Relaxed structures from a DFT study of Cd on Ga's site at the prismatic stacking fault on (11-20) in GaN (P63mc)

They can include metastable forms and reference structures, such as a clean host or a free molecule. Learned potentials proposed many of the starting structures, and made any amorphous part.

A guest at one site (CdGa119N120, charge -1), relaxed in r2SCAN:
240
Lattice="10.3685 0 0 0 11.0286 0 -2.5921 0 24.0629" pbc="T T T"
Ga -0.007 0.918 0.729
N 3.225 0.917 0.722
Ga 5.178 0.918 0.732
N 8.409 0.918 0.729
N 0.632 4.596 0.731
Ga 2.585 4.596 0.73
N 5.817 4.596 0.734
Ga 7.77 4.596 0.733
Ga -0.007 6.433 0.732
N 3.225 6.433 0.728
Ga 5.178 6.433 0.733
N 8.409 6.433 0.731
N 0.632 10.11 0.729
Ga 2.585 10.109 0.728
N 5.817 10.109 0.731
Ga 7.77 10.109 0.731
N 0.632 1.838 2.316
Ga 2.585 1.838 2.31
N 5.818 1.838 2.318
Ga 7.77 1.837 2.321
Ga -0.006 3.675 2.323
N 3.225 3.675 2.317
Ga 5.178 3.675 2.324
N 8.409 3.675 2.321
N 0.633 7.351 2.321
Ga 2.586 7.351 2.322
N 5.818 7.351 2.322
Ga 7.771 7.351 2.324
Ga -0.006 9.189 2.322
N 3.225 9.187 2.313
Ga 5.178 9.188 2.322
N 8.41 9.188 2.319
Ga -0.007 0.914 3.908
N 3.228 0.914 3.884
Ga 5.18 0.915 3.909
N 8.41 0.916 3.904
N 0.634 4.593 3.91
Ga 2.587 4.595 3.912
N 5.818 4.592 3.912
Ga 7.771 4.594 3.917
Ga -0.005 6.43 3.916
N 3.226 6.431 3.906
Ga 5.179 6.43 3.916
N 8.411 6.432 3.911
N 0.634 10.106 3.908
Ga 2.588 10.106 3.908
N 5.819 10.105 3.908
Ga 7.771 10.107 3.914
N 0.633 1.834 5.491
Ga 2.586 1.837 5.471
N 5.823 1.833 5.491
Ga 7.774 1.837 5.501
Ga -0.004 3.67 5.507
N 3.228 3.675 5.495
Ga 5.182 3.668 5.507
N 8.412 3.676 5.504
N 0.636 7.345 5.504
Ga 2.59 7.349 5.506
N 5.82 7.345 5.504
Ga 7.774 7.352 5.509
Ga -0.002 9.184 5.507
N 3.229 9.183 5.488
Ga 5.181 9.184 5.506
N 8.413 9.189 5.499
N 3.23 0.914 7.023
Ga -0.001 0.902 7.085
Ga 5.176 0.903 7.082
N 8.418 0.92 7.079
N 0.637 4.583 7.093
Ga 2.589 4.597 7.093
N 5.821 4.582 7.094
Ga 7.771 4.602 7.097
Ga -0.004 6.418 7.097
N 3.229 6.427 7.086
Ga 5.179 6.415 7.096
N 8.414 6.435 7.093
N 0.641 10.096 7.088
Ga 2.594 10.109 7.087
N 5.822 10.096 7.089
Ga 7.773 10.115 7.094
Ga 2.602 1.831 8.631
N 5.847 1.838 8.647
N 3.235 9.165 8.649
N 0.648 1.83 8.662
Ga 7.776 1.854 8.677
Ga 5.183 3.647 8.699
Ga 0.007 3.651 8.697
N 3.238 3.669 8.674
N 8.43 3.68 8.679
N 0.65 7.338 8.678
N 5.835 7.338 8.676
Ga 2.596 7.357 8.693
Ga 7.779 7.367 8.696
Ga 0.013 9.172 8.7
Ga 5.174 9.166 8.695
N 8.437 9.184 8.665
N 3.329 0.866 10.037
Ga -0.024 0.936 10.231
Ga 5.219 0.9 10.21
N 8.399 0.96 10.22
Ga 7.787 4.573 10.25
Ga 0.012 6.444 10.248
Ga 5.192 6.445 10.247
N 3.251 6.465 10.24
N 8.436 6.484 10.247
N 5.872 10.032 10.229
N 0.656 10.062 10.243
Ga 2.609 10.085 10.247
Ga 7.791 10.082 10.234
N 0.66 4.533 10.251
N 5.843 4.533 10.251
Ga 2.603 4.565 10.253
N 3.315 9.834 12.002
Ga 7.786 0.926 12.097
N 0.439 0.996 12.085
N 5.83 0.967 12.093
Cd 2.623 1.152 12.057
N 3.248 4.539 12.111
N 8.443 4.541 12.098
Ga 0.018 4.578 12.106
Ga 5.19 4.58 12.105
Ga 7.786 6.449 12.1
N 0.665 6.49 12.094
Ga 2.611 6.464 12.098
N 5.843 6.492 12.095
N 8.413 10.035 12.086
Ga -0.008 10.123 12.098
Ga 5.19 10.058 12.074
Ga 0.009 7.384 13.642
Ga 5.178 7.378 13.648
Ga 2.603 9.183 13.604
Ga 7.775 9.172 13.646
N 8.384 1.843 13.686
Ga -0.035 1.871 13.659
Ga 5.209 1.864 13.672
N 0.651 3.692 13.68
Ga 2.605 3.696 13.706
N 5.846 3.704 13.671
Ga 7.776 3.669 13.654
N 3.237 7.335 13.686
N 8.431 7.346 13.664
N 0.652 9.206 13.655
N 5.841 9.194 13.674
N 3.324 1.957 13.89
Ga 7.774 6.429 15.249
Ga 0.006 10.13 15.239
N 3.226 10.108 15.236
Ga 5.177 10.125 15.242
N 8.423 10.101 15.247
N 0.635 0.938 15.254
Ga 2.593 0.926 15.286
N 5.836 0.919 15.274
Ga 7.772 0.906 15.263
Ga -0.002 4.619 15.257
N 3.232 4.637 15.298
Ga 5.178 4.617 15.255
N 8.417 4.596 15.257
Ga 2.585 6.448 15.27
N 0.633 6.456 15.252
N 5.826 6.45 15.252
Ga 0.001 1.847 16.84
Ga 5.175 1.842 16.842
N 0.639 3.686 16.846
N 5.821 3.682 16.844
Ga 7.773 3.676 16.837
Ga -0.003 7.368 16.837
Ga 5.183 7.364 16.836
N 8.412 7.357 16.843
N 0.638 9.204 16.839
Ga 2.592 9.204 16.83
N 5.82 9.2 16.842
Ga 7.774 9.195 16.831
N 3.226 1.841 16.898
N 8.417 1.841 16.85
Ga 2.595 3.678 16.853
N 3.23 7.371 16.858
N 0.633 0.924 18.441
N 5.821 0.924 18.442
Ga 7.772 0.923 18.432
N -1.957 4.599 18.435
Ga -0.003 4.603 18.43
N 3.228 4.605 18.449
Ga 5.18 4.601 18.43
N 0.635 6.441 18.433
Ga 2.589 6.441 18.433
N 5.819 6.439 18.434
Ga 7.772 6.437 18.427
N -1.958 10.113 18.433
Ga -0.004 10.116 18.426
N 3.227 10.115 18.438
Ga 5.18 10.116 18.428
Ga 2.586 0.922 18.457
N -1.959 1.843 20.028
Ga -0.007 1.843 20.022
N 3.227 1.845 20.046
Ga 5.179 1.842 20.024
N 0.633 3.681 20.026
Ga 2.587 3.681 20.028
N 5.818 3.68 20.026
Ga 7.771 3.68 20.02
N -1.959 7.356 20.024
Ga -0.005 7.357 20.019
N 3.226 7.357 20.031
Ga 5.179 7.356 20.02
N 0.633 9.194 20.022
Ga 2.587 9.193 20.02
N 5.818 9.194 20.024
Ga 7.771 9.194 20.017
N 0.632 0.92 21.614
Ga 2.585 0.921 21.622
N 5.818 0.92 21.617
Ga 7.77 0.921 21.612
N -1.96 4.599 21.615
Ga -0.006 4.599 21.612
N 3.225 4.6 21.622
Ga 5.178 4.598 21.613
N 0.633 6.436 21.613
Ga 2.586 6.436 21.615
N 5.817 6.436 21.615
Ga 7.77 6.436 21.611
N -1.96 10.112 21.613
Ga -0.006 10.112 21.609
N 3.225 10.112 21.616
Ga 5.178 10.112 21.611
N -1.96 1.84 23.203
Ga -0.008 1.84 23.2
N 3.225 1.841 23.21
Ga 5.178 1.839 23.204
N 0.632 3.677 23.203
Ga 2.586 3.678 23.207
N 5.817 3.677 23.205
Ga 7.769 3.678 23.203
N -1.96 7.354 23.204
Ga -0.007 7.354 23.202
N 3.225 7.354 23.207
Ga 5.178 7.354 23.204
N 0.632 9.191 23.201
Ga 2.585 9.191 23.203
N 5.817 9.191 23.203
Ga 7.769 9.191 23.201

A guest at one site (CdGa119N120, charge -1), relaxed in r2SCAN:
240
Lattice="10.3685 0 0 0 11.0286 0 -2.5921 0 24.0629" pbc="T T T"
Ga -0.006 0.921 0.731
N 3.225 0.921 0.732
Ga 5.178 0.921 0.734
N 8.409 0.921 0.734
N 0.633 4.599 0.732
Ga 2.585 4.598 0.73
N 5.818 4.599 0.738
Ga 7.77 4.598 0.732
Ga -0.007 6.436 0.729
N 3.225 6.435 0.729
Ga 5.178 6.436 0.733
N 8.409 6.435 0.732
N 0.633 10.113 0.73
Ga 2.586 10.113 0.728
N 5.818 10.113 0.733
Ga 7.77 10.112 0.73
N 0.633 1.842 2.321
Ga 2.586 1.842 2.32
N 5.817 1.842 2.323
Ga 7.77 1.842 2.323
Ga -0.007 3.679 2.321
N 3.225 3.679 2.318
Ga 5.178 3.679 2.325
N 8.41 3.679 2.322
N 0.633 7.357 2.318
Ga 2.586 7.358 2.317
N 5.818 7.357 2.321
Ga 7.77 7.357 2.321
Ga -0.006 9.194 2.32
N 3.225 9.194 2.317
Ga 5.178 9.194 2.322
N 8.409 9.194 2.321
Ga -0.006 0.923 3.914
N 3.225 0.925 3.909
Ga 5.178 0.922 3.915
N 8.41 0.924 3.912
N 0.633 4.6 3.907
Ga 2.586 4.603 3.906
N 5.818 4.6 3.909
Ga 7.771 4.601 3.912
Ga -0.006 6.437 3.91
N 3.226 6.439 3.902
Ga 5.179 6.437 3.912
N 8.41 6.439 3.909
N 0.633 10.114 3.907
Ga 2.586 10.117 3.907
N 5.818 10.114 3.908
Ga 7.771 10.115 3.912
N 0.634 1.841 5.502
Ga 2.588 1.85 5.502
N 5.819 1.841 5.502
Ga 7.772 1.846 5.506
Ga -0.005 3.679 5.502
N 3.228 3.685 5.488
Ga 5.18 3.679 5.502
N 8.411 3.683 5.499
N 0.634 7.356 5.497
Ga 2.588 7.363 5.494
N 5.819 7.356 5.498
Ga 7.771 7.36 5.504
Ga -0.005 9.194 5.502
N 3.226 9.201 5.492
Ga 5.179 9.194 5.503
N 8.411 9.198 5.5
Ga -0.006 0.917 7.095
N 3.228 0.94 7.087
Ga 5.178 0.916 7.094
N 8.412 0.935 7.093
N 0.636 4.593 7.085
Ga 2.587 4.612 7.076
N 5.821 4.592 7.083
Ga 7.771 4.61 7.089
Ga -0.008 6.426 7.087
N 3.229 6.446 7.072
Ga 5.179 6.427 7.089
N 8.411 6.444 7.087
N 0.634 10.112 7.085
Ga 2.585 10.139 7.077
N 5.821 10.111 7.085
Ga 7.77 10.129 7.089
N 3.242 3.684 8.644
N 3.243 9.214 8.641
N 0.65 1.837 8.678
N 5.832 1.838 8.677
Ga 2.595 1.86 8.7
Ga 7.778 1.861 8.7
Ga 0.004 3.665 8.692
Ga 5.185 3.666 8.689
N 8.429 3.684 8.667
N 0.644 7.358 8.658
Ga 2.587 7.397 8.658
N 5.835 7.355 8.664
Ga 7.777 7.377 8.69
Ga -0.004 9.178 8.685
Ga 5.184 9.175 8.683
N 8.423 9.202 8.665
Ga 0.015 0.932 10.249
Ga 5.19 0.93 10.243
N 3.248 0.956 10.239
N 8.441 0.971 10.241
N 0.659 4.554 10.23
Ga 2.614 4.618 10.196
N 5.856 4.565 10.214
Ga 7.783 4.602 10.225
Ga 0.021 6.46 10.24
Ga 5.175 6.462 10.239
N 8.447 6.508 10.236
N 3.241 6.555 10.203
N 0.657 10.049 10.236
N 5.845 10.049 10.233
Ga 2.6 10.072 10.227
Ga 7.785 10.092 10.239
N 3.324 4.593 11.951
Ga 2.608 0.882 12.101
Ga 7.783 0.919 12.093
N 0.658 0.957 12.096
N 5.855 0.96 12.077
N 8.395 4.55 12.07
Ga -0.022 4.586 12.085
Ga 5.213 4.58 12.08
Ga 2.623 6.43 12.084
N 0.668 6.488 12.086
N 5.849 6.511 12.079
Ga 7.782 6.457 12.09
N 3.252 9.981 12.054
N 8.438 10.038 12.083
Ga 0.012 10.082 12.095
Ga 5.188 10.083 12.089
Ga -0.028 1.843 13.645
Ga 5.206 1.83 13.648
Ga 7.788 3.655 13.646
Ga 0.015 7.359 13.646
Ga 5.184 7.366 13.644
Ga 2.603 9.151 13.644
Ga 7.779 9.165 13.644
N 3.328 1.594 13.665
N 8.393 1.806 13.662
Cd 2.573 3.629 13.688
N 0.41 3.679 13.665
N 5.831 3.678 13.666
N 3.242 7.327 13.67
N 8.436 7.344 13.66
N 0.655 9.189 13.661
N 5.835 9.196 13.66
N 0.64 0.917 15.246
N 5.837 6.462 15.247
Ga 0.003 10.113 15.248
N 8.421 10.089 15.246
Ga 2.598 0.869 15.253
N 5.838 0.913 15.267
Ga 7.775 0.895 15.257
Ga -0.036 4.609 15.257
Ga 5.202 4.617 15.273
N 8.378 4.595 15.267
N 0.639 6.441 15.254
Ga 2.599 6.431 15.284
Ga 7.774 6.431 15.251
N 3.23 10.054 15.266
Ga 5.177 10.116 15.251
N 3.313 4.692 15.449
Ga 0.01 1.841 16.83
N 3.228 1.828 16.845
Ga 5.182 1.838 16.837
N 8.425 1.83 16.841
N 0.638 3.68 16.846
Ga 7.775 3.667 16.848
Ga 0.003 7.353 16.839
Ga 5.179 7.355 16.837
N 8.419 7.35 16.846
N 0.636 9.193 16.846
N 5.827 9.192 16.845
Ga 7.778 9.185 16.837
Ga 2.6 3.682 16.873
N 5.836 3.666 16.863
N 3.231 7.372 16.879
Ga 2.59 9.185 16.858
N 0.639 0.921 18.436
Ga 2.592 0.922 18.434
N 5.823 0.919 18.44
Ga 7.775 0.919 18.427
N -1.95 4.593 18.442
Ga 0.002 4.593 18.432
Ga 5.177 4.591 18.434
N 0.64 6.432 18.438
Ga 2.596 6.425 18.441
N 5.822 6.43 18.435
Ga 7.774 6.428 18.427
N -1.955 10.109 18.434
Ga -0.002 10.113 18.429
N 3.231 10.117 18.448
Ga 5.183 10.111 18.429
N 3.229 4.589 18.49
N -1.956 1.837 20.026
Ga -0.003 1.838 20.02
N 3.229 1.837 20.036
Ga 5.182 1.839 20.022
N 0.634 3.674 20.034
Ga 2.587 3.673 20.049
N 5.823 3.675 20.034
Ga 7.774 3.676 20.023
N -1.956 7.352 20.024
Ga -0.002 7.352 20.019
N 3.229 7.355 20.037
Ga 5.181 7.351 20.019
N 0.636 9.19 20.025
Ga 2.59 9.191 20.025
N 5.821 9.189 20.026
Ga 7.773 9.189 20.018
N 0.634 0.918 21.617
Ga 2.588 0.917 21.616
N 5.819 0.918 21.619
Ga 7.772 0.919 21.611
N -1.958 4.597 21.619
Ga -0.006 4.596 21.614
N 3.228 4.598 21.637
Ga 5.18 4.596 21.616
N 0.634 6.434 21.616
Ga 2.588 6.434 21.617
N 5.819 6.433 21.617
Ga 7.772 6.434 21.61
N -1.958 10.11 21.614
Ga -0.005 10.11 21.61
N 3.227 10.11 21.621
Ga 5.18 10.109 21.611
N -1.959 1.84 23.205
Ga -0.006 1.839 23.202
N 3.226 1.839 23.21
Ga 5.179 1.839 23.204
N 0.633 3.676 23.208
Ga 2.586 3.677 23.214
N 5.818 3.676 23.21
Ga 7.77 3.677 23.204
N -1.959 7.355 23.204
Ga -0.006 7.354 23.2
N 3.226 7.356 23.21
Ga 5.179 7.354 23.202
N 0.633 9.191 23.204
Ga 2.587 9.192 23.205
N 5.818 9.191 23.206
Ga 7.771 9.192 23.201

A guest at one site (CdGa119N120, charge -1), relaxed in r2SCAN:
240
Lattice="10.3685 0 0 0 11.0286 0 -2.5921 0 24.0629" pbc="T T T"
Ga -0.006 0.919 0.732
N 3.225 0.918 0.736
Ga 5.178 0.918 0.741
N 8.41 0.918 0.738
N 0.633 4.596 0.734
Ga 2.586 4.596 0.731
N 5.818 4.597 0.74
Ga 7.77 4.596 0.732
Ga -0.006 6.433 0.73
N 3.225 6.433 0.733
Ga 5.178 6.433 0.734
N 8.41 6.433 0.734
N 0.633 10.11 0.734
Ga 2.586 10.11 0.73
N 5.817 10.11 0.738
Ga 7.77 10.11 0.732
N 0.632 1.838 2.325
Ga 2.585 1.838 2.322
N 5.817 1.839 2.331
Ga 7.77 1.838 2.324
Ga -0.007 3.676 2.322
N 3.224 3.676 2.323
Ga 5.178 3.675 2.325
N 8.409 3.676 2.325
N 0.632 7.352 2.323
Ga 2.585 7.353 2.32
N 5.817 7.352 2.326
Ga 7.77 7.352 2.322
Ga -0.007 9.19 2.322
N 3.224 9.19 2.322
Ga 5.178 9.189 2.324
N 8.409 9.19 2.325
Ga -0.007 0.917 3.914
N 3.225 0.918 3.909
Ga 5.178 0.917 3.917
N 8.409 0.919 3.914
N 0.632 4.594 3.913
Ga 2.585 4.596 3.912
N 5.817 4.594 3.916
Ga 7.77 4.596 3.915
Ga -0.007 6.432 3.913
N 3.225 6.433 3.909
Ga 5.178 6.431 3.914
N 8.409 6.433 3.913
N 0.632 10.108 3.912
Ga 2.585 10.11 3.912
N 5.817 10.108 3.914
Ga 7.77 10.11 3.915
N 0.632 1.835 5.503
Ga 2.586 1.841 5.499
N 5.818 1.835 5.505
Ga 7.771 1.84 5.506
Ga -0.006 3.672 5.505
N 3.225 3.678 5.501
Ga 5.178 3.672 5.507
N 8.409 3.678 5.505
N 0.633 7.349 5.502
N 5.817 7.348 5.504
Ga 2.586 7.354 5.501
Ga 7.77 7.354 5.505
Ga -0.006 9.187 5.505
N 3.225 9.191 5.5
Ga 5.178 9.186 5.506
N 8.409 9.192 5.504
Ga -0.008 0.907 7.092
N 3.227 0.926 7.08
Ga 5.177 0.907 7.092
N 8.41 0.926 7.091
N 0.633 4.586 7.092
Ga 2.584 4.604 7.09
N 5.818 4.585 7.094
Ga 7.768 4.604 7.094
Ga -0.009 6.42 7.09
N 3.226 6.437 7.083
Ga 5.176 6.419 7.091
N 8.41 6.438 7.091
N 0.634 10.102 7.091
Ga 2.585 10.122 7.088
N 5.819 10.101 7.091
Ga 7.769 10.12 7.093
N 0.646 1.833 8.671
N 5.832 1.832 8.672
Ga 2.591 1.851 8.682
Ga 7.775 1.854 8.693
Ga -0.002 3.657 8.695
N 3.238 3.678 8.671
Ga 5.182 3.655 8.697
N 8.422 3.68 8.676
N 0.644 7.347 8.668
N 5.831 7.344 8.669
Ga 2.588 7.372 8.678
Ga 7.774 7.37 8.69
Ga -0.002 9.172 8.693
N 3.239 9.191 8.661
Ga 5.182 9.168 8.69
N 8.423 9.193 8.671
Ga 0.008 0.928 10.24
N 3.252 0.947 10.203
Ga 5.191 0.923 10.237
N 8.437 0.967 10.232
N 0.657 4.544 10.238
N 5.839 4.54 10.242
Ga 2.601 4.588 10.235
Ga 7.78 4.582 10.244
Ga 0.004 6.451 10.239
N 3.249 6.501 10.221
Ga 5.189 6.451 10.24
N 8.431 6.491 10.237
N 0.659 10.048 10.24
N 5.843 10.042 10.237
Ga 2.601 10.081 10.238
Ga 7.784 10.088 10.244
Ga 7.786 0.929 12.086
N 0.653 0.979 12.081
Ga 2.604 0.95 12.059
N 5.858 0.963 12.07
N 8.438 4.546 12.083
Ga 0.011 4.587 12.096
N 3.246 4.584 12.07
Ga 5.183 4.591 12.099
N 0.653 6.498 12.08
Ga 2.597 6.458 12.077
N 5.846 6.497 12.081
Ga 7.785 6.451 12.094
N 3.246 10.046 12.08
N 8.445 10.048 12.084
Ga 0.019 10.099 12.102
Ga 5.188 10.094 12.096
N 3.319 1.94 13.458
N 8.391 1.846 13.637
Ga -0.029 1.861 13.638
Ga 5.204 1.869 13.617
Ga 2.6 3.674 13.618
Ga 7.777 3.67 13.642
N 3.242 7.316 13.639
Ga 0.007 7.373 13.645
Ga 5.181 7.374 13.641
Ga 2.605 9.148 13.645
N 5.848 9.188 13.639
Ga 7.778 9.166 13.636
N 0.649 3.685 13.651
N 5.845 3.705 13.655
N 8.431 7.342 13.656
N 0.652 9.195 13.661
N 0.41 0.934 15.241
Cd 2.59 0.913 15.245
N 5.814 0.932 15.242
Ga 7.78 0.91 15.247
Ga 0.008 4.604 15.247
N 3.228 4.582 15.244
Ga 5.178 4.609 15.248
N 8.424 4.59 15.242
N 0.644 6.443 15.241
Ga 2.598 6.419 15.248
N 5.823 6.449 15.242
Ga 7.774 6.422 15.247
N 3.313 9.887 15.242
Ga -0.033 10.119 15.248
Ga 5.2 10.099 15.248
N 8.38 10.081 15.242
Ga -0.031 1.848 16.84
N 0.639 3.685 16.842
N 5.835 3.705 16.838
Ga 7.775 3.687 16.837
N 8.421 7.343 16.838
Ga 0.006 7.355 16.834
Ga 5.18 7.356 16.839
N 0.639 9.192 16.835
Ga 2.602 9.161 16.834
Ga 7.776 9.181 16.842
N 8.379 1.848 16.856
Ga 5.202 1.856 16.856
Ga 2.602 3.691 16.864
N 3.23 7.313 16.86
N 5.837 9.185 16.856
N 3.31 1.945 17.028
N 0.638 0.926 18.436
Ga 7.774 0.916 18.438
N -1.95 4.599 18.439
Ga 0.002 4.599 18.43
Ga 5.178 4.601 18.43
N 0.635 6.439 18.438
Ga 2.589 6.436 18.45
N 5.827 6.438 18.438
Ga 7.777 6.433 18.429
N -1.944 10.108 18.434
Ga 0.009 10.116 18.422
N 3.227 10.109 18.436
Ga 5.18 10.113 18.428
Ga 2.6 0.934 18.456
N 5.835 0.912 18.452
N 3.23 4.622 18.468
N -1.951 1.84 20.033
Ga 0.002 1.839 20.022
Ga 5.177 1.836 20.024
N 0.639 3.677 20.028
Ga 2.596 3.673 20.029
N 5.821 3.676 20.026
Ga 7.774 3.675 20.018
N -1.955 7.356 20.026
Ga -0.003 7.358 20.02
N 3.23 7.364 20.04
Ga 5.183 7.357 20.02
N 0.638 9.195 20.026
Ga 2.592 9.199 20.023
N 5.822 9.193 20.03
Ga 7.775 9.194 20.017
N 3.228 1.837 20.077
N 0.634 0.919 21.624
Ga 2.587 0.919 21.637
N 5.822 0.92 21.625
Ga 7.773 0.92 21.614
N -1.957 4.597 21.617
Ga -0.003 4.596 21.61
N 3.228 4.6 21.628
Ga 5.18 4.595 21.61
N 0.635 6.435 21.616
Ga 2.59 6.436 21.616
N 5.82 6.433 21.618
Ga 7.772 6.434 21.609
N -1.957 10.111 21.617
Ga -0.004 10.111 21.61
N 3.228 10.111 21.627
Ga 5.181 10.112 21.613
N -1.958 1.84 23.211
Ga -0.006 1.839 23.205
N 3.227 1.841 23.227
Ga 5.179 1.839 23.207
N 0.634 3.677 23.208
Ga 2.588 3.677 23.208
N 5.819 3.677 23.208
Ga 7.771 3.677 23.202
N -1.958 7.353 23.206
Ga -0.005 7.353 23.202
N 3.227 7.353 23.213
Ga 5.179 7.352 23.203
N 0.634 9.19 23.207
Ga 2.587 9.189 23.206
N 5.819 9.19 23.209
Ga 7.771 9.191 23.202

A guest at one site (CdGa119N120, charge -1), relaxed in r2SCAN:
240
Lattice="10.3685 0 0 0 11.0286 0 -2.5921 0 24.0629" pbc="T T T"
Ga -0.005 0.92 0.731
N 3.226 0.919 0.737
Ga 5.18 0.918 0.736
N 8.411 0.919 0.739
N 0.634 4.598 0.739
Ga 2.586 4.597 0.734
Ga 7.772 4.596 0.736
Ga -0.005 6.435 0.731
N 3.226 6.434 0.737
Ga 5.18 6.435 0.738
N 8.411 6.434 0.738
N 0.634 10.11 0.736
Ga 2.587 10.11 0.731
N 5.819 10.111 0.742
Ga 7.772 10.11 0.732
N 5.82 4.599 0.756
N 0.633 1.839 2.326
Ga 2.586 1.84 2.322
N 5.818 1.839 2.331
Ga 7.771 1.839 2.324
Ga -0.006 3.677 2.324
N 3.225 3.677 2.327
Ga 5.178 3.676 2.333
N 8.41 3.677 2.33
N 0.633 7.354 2.326
Ga 2.586 7.354 2.322
N 5.818 7.355 2.332
Ga 7.771 7.354 2.324
Ga -0.006 9.192 2.323
N 3.225 9.192 2.326
Ga 5.179 9.191 2.326
N 8.41 9.192 2.328
Ga -0.006 0.919 3.914
N 3.225 0.921 3.915
Ga 5.178 0.919 3.917
N 8.409 0.921 3.917
N 0.632 4.597 3.915
Ga 2.585 4.599 3.912
N 5.818 4.597 3.922
Ga 7.77 4.598 3.916
Ga -0.007 6.434 3.914
N 3.225 6.436 3.914
Ga 5.178 6.434 3.918
N 8.409 6.436 3.917
N 0.633 10.11 3.915
Ga 2.586 10.113 3.913
N 5.817 10.11 3.918
Ga 7.77 10.112 3.915
N 0.633 1.837 5.506
Ga 2.586 1.843 5.504
N 5.817 1.837 5.508
Ga 7.77 1.843 5.507
Ga -0.006 3.675 5.505
N 3.225 3.68 5.501
Ga 5.178 3.675 5.508
N 8.409 3.68 5.507
N 0.633 7.352 5.506
Ga 2.586 7.358 5.504
N 5.817 7.352 5.509
Ga 7.77 7.357 5.507
Ga -0.006 9.19 5.506
N 3.225 9.195 5.505
Ga 5.178 9.189 5.508
N 8.409 9.195 5.508
Ga -0.009 0.909 7.093
N 3.225 0.928 7.091
Ga 5.176 0.909 7.094
N 8.41 0.928 7.095
N 0.633 4.591 7.091
Ga 2.584 4.611 7.084
N 5.818 4.591 7.094
Ga 7.768 4.61 7.092
Ga -0.008 6.425 7.093
N 3.225 6.445 7.091
Ga 5.176 6.424 7.095
N 8.41 6.444 7.096
N 0.633 10.104 7.094
Ga 2.584 10.124 7.091
N 5.818 10.103 7.096
Ga 7.768 10.123 7.094
N 0.645 1.836 8.674
N 5.83 1.835 8.675
Ga 2.589 1.86 8.688
Ga 7.773 1.859 8.694
Ga -0.005 3.66 8.689
N 3.239 3.681 8.656
Ga 5.182 3.659 8.691
N 8.421 3.682 8.672
N 0.644 7.352 8.675
Ga 2.589 7.377 8.69
N 5.83 7.35 8.676
Ga 7.773 7.374 8.696
Ga -0.003 9.175 8.694
N 3.237 9.201 8.672
Ga 5.181 9.174 8.695
N 8.421 9.198 8.677
Ga 0.006 0.939 10.244
Ga 5.189 0.937 10.243
N 3.247 0.983 10.236
N 8.432 0.979 10.242
N 0.653 4.543 10.232
N 5.843 4.541 10.235
Ga 2.595 4.583 10.216
Ga 7.783 4.583 10.239
Ga 0.005 6.449 10.243
Ga 5.189 6.446 10.243
N 3.248 6.493 10.23
N 8.432 6.493 10.242
N 0.655 10.058 10.24
Ga 2.597 10.103 10.239
N 5.84 10.056 10.24
Ga 7.781 10.099 10.244
N 3.246 4.513 12.032
Ga 2.601 0.941 12.094
Ga 7.783 0.936 12.099
N 0.658 0.979 12.086
N 5.841 0.977 12.084
N 8.438 4.535 12.078
Ga 0.011 4.577 12.092
Ga 5.184 4.569 12.089
Ga 2.606 6.43 12.087
Ga 7.781 6.441 12.098
N 0.66 6.485 12.083
N 5.839 6.482 12.087
Ga 0.005 10.101 12.096
N 3.25 10.065 12.076
Ga 5.191 10.098 12.096
N 8.432 10.056 12.085
Ga 5.182 1.855 13.647
Ga 2.601 3.666 13.619
N 5.846 3.669 13.635
Ga 7.777 3.653 13.634
N 8.43 7.349 13.648
Ga 0.005 7.368 13.641
N 3.241 7.368 13.618
Ga 5.18 7.371 13.642
N 0.646 9.196 13.648
Ga 2.59 9.17 13.621
N 5.837 9.194 13.648
Ga 7.779 9.17 13.642
N 3.238 1.829 13.656
N 8.435 1.83 13.655
Ga 0.011 1.858 13.652
N 0.648 3.683 13.652
N 3.309 4.691 15.047
N 0.639 0.921 15.242
Ga 2.598 0.873 15.248
N 5.836 0.915 15.221
Ga 7.773 0.897 15.24
Ga -0.035 4.61 15.242
Ga 5.199 4.619 15.225
N 8.378 4.597 15.22
N 0.639 6.443 15.234
Ga 2.599 6.433 15.22
Ga 7.773 6.433 15.245
N 5.835 6.465 15.239
Ga 0.002 10.117 15.247
N 3.23 10.058 15.216
Ga 5.176 10.117 15.243
N 8.42 10.091 15.237
N 3.311 1.614 16.834
Ga -0.03 1.834 16.834
Ga 5.202 1.815 16.835
N 8.38 1.811 16.834
N 0.41 3.68 16.834
Cd 2.592 3.673 16.837
N 5.815 3.679 16.834
Ga 7.783 3.672 16.834
Ga 0.012 7.35 16.834
N 3.229 7.341 16.834
Ga 5.181 7.356 16.835
N 8.425 7.35 16.834
N 0.644 9.192 16.834
Ga 2.601 9.18 16.835
N 5.823 9.199 16.834
Ga 7.778 9.185 16.834
N 0.639 0.915 18.429
Ga 2.601 0.887 18.429
N 5.836 0.91 18.45
Ga 7.776 0.909 18.435
Ga -0.031 4.6 18.433
Ga 5.202 4.609 18.45
N 8.379 4.604 18.449
N 0.639 6.437 18.435
Ga 7.775 6.443 18.43
N 5.836 6.458 18.431
N -1.948 10.099 18.431
Ga 0.005 10.108 18.427
Ga 5.179 10.109 18.432
Ga 2.602 6.446 18.456
N 3.23 10.069 18.453
N 3.311 4.701 18.623
N -1.944 1.835 20.026
Ga 0.009 1.841 20.014
N 3.227 1.836 20.028
Ga 5.18 1.839 20.02
N 0.638 3.68 20.028
Ga 2.6 3.689 20.05
N 5.835 3.667 20.045
Ga 7.775 3.672 20.03
N -1.95 7.355 20.03
Ga 0.003 7.353 20.022
Ga 5.178 7.355 20.021
N 0.635 9.193 20.03
Ga 2.589 9.192 20.042
N 5.827 9.192 20.03
Ga 7.777 9.189 20.022
N 3.23 7.378 20.059
N 0.638 0.922 21.619
Ga 2.592 0.927 21.616
N 5.822 0.92 21.622
Ga 7.775 0.922 21.61
N -1.951 4.596 21.625
Ga 0.002 4.594 21.614
Ga 5.177 4.592 21.616
N 0.64 6.433 21.62
Ga 2.596 6.429 21.621
N 5.821 6.431 21.618
Ga 7.774 6.431 21.611
N -1.955 10.112 21.619
Ga -0.003 10.114 21.612
N 3.23 10.12 21.632
Ga 5.183 10.112 21.613
N 3.228 4.593 21.669
N -1.956 1.839 23.209
Ga -0.004 1.839 23.203
N 3.228 1.839 23.219
Ga 5.181 1.84 23.205
N 0.634 3.675 23.216
Ga 2.587 3.675 23.229
N 5.822 3.676 23.217
Ga 7.773 3.677 23.206
N -1.956 7.354 23.208
Ga -0.002 7.353 23.202
N 3.228 7.356 23.219
Ga 5.18 7.352 23.202
N 0.635 9.192 23.209
Ga 2.59 9.193 23.208
N 5.82 9.19 23.21
Ga 7.773 9.191 23.202
